Relaxed crystal structures

ScCuSi (P4/nmm), relaxed in r2SCAN:
{"group": "P4/nmm", "origin": 2, "cell": {"a": 3.864, "c": 6.39}, "sites": [["Sc", "2c", 0.25, 0.25, 0.6757], ["Cu", "2a", 0.75, 0.25, 0], ["Si", "2c", 0.25, 0.25, 0.2349]]}

ScCuSi (I4/mmm), relaxed in r2SCAN:
{"group": "I4/mmm", "cell": {"a": 3.787, "c": 13.201}, "sites": [["Sc", "4e", 0, 0, 0.3305], ["Cu", "4c", 0, 0.5, 0], ["Si", "4e", 0, 0, 0.1162]]}

ScCuSi (Cmcm), relaxed in r2SCAN:
{"group": "Cmcm", "cell": {"a": 3.813, "b": 12.486, "c": 3.967}, "sites": [["Sc", "4c", 0, 0.0921, 0.25], ["Cu", "4c", 0, 0.7445, 0.25], ["Si", "4c", 0, 0.3737, 0.25]]}

ScCuSi (Pmma), relaxed in r2SCAN:
{"group": "Pmma", "cell": {"a": 3.996, "b": 3.482, "c": 6.966}, "sites": [["Sc", "2e", 0.25, 0, 0.7581], ["Cu", "2f", 0.25, 0.5, 0.4134], ["Si", "2f", 0.25, 0.5, 0.0887]]}

YCuSi (I41md), relaxed in r2SCAN:
{"group": "I4_1md", "cell": {"a": 4.025, "c": 13.887}, "sites": [["Y", "4a", 0, 0, 0], ["Cu", "4a", 0, 0, 0.4154], ["Si", "4a", 0, 0, 0.5836]]}
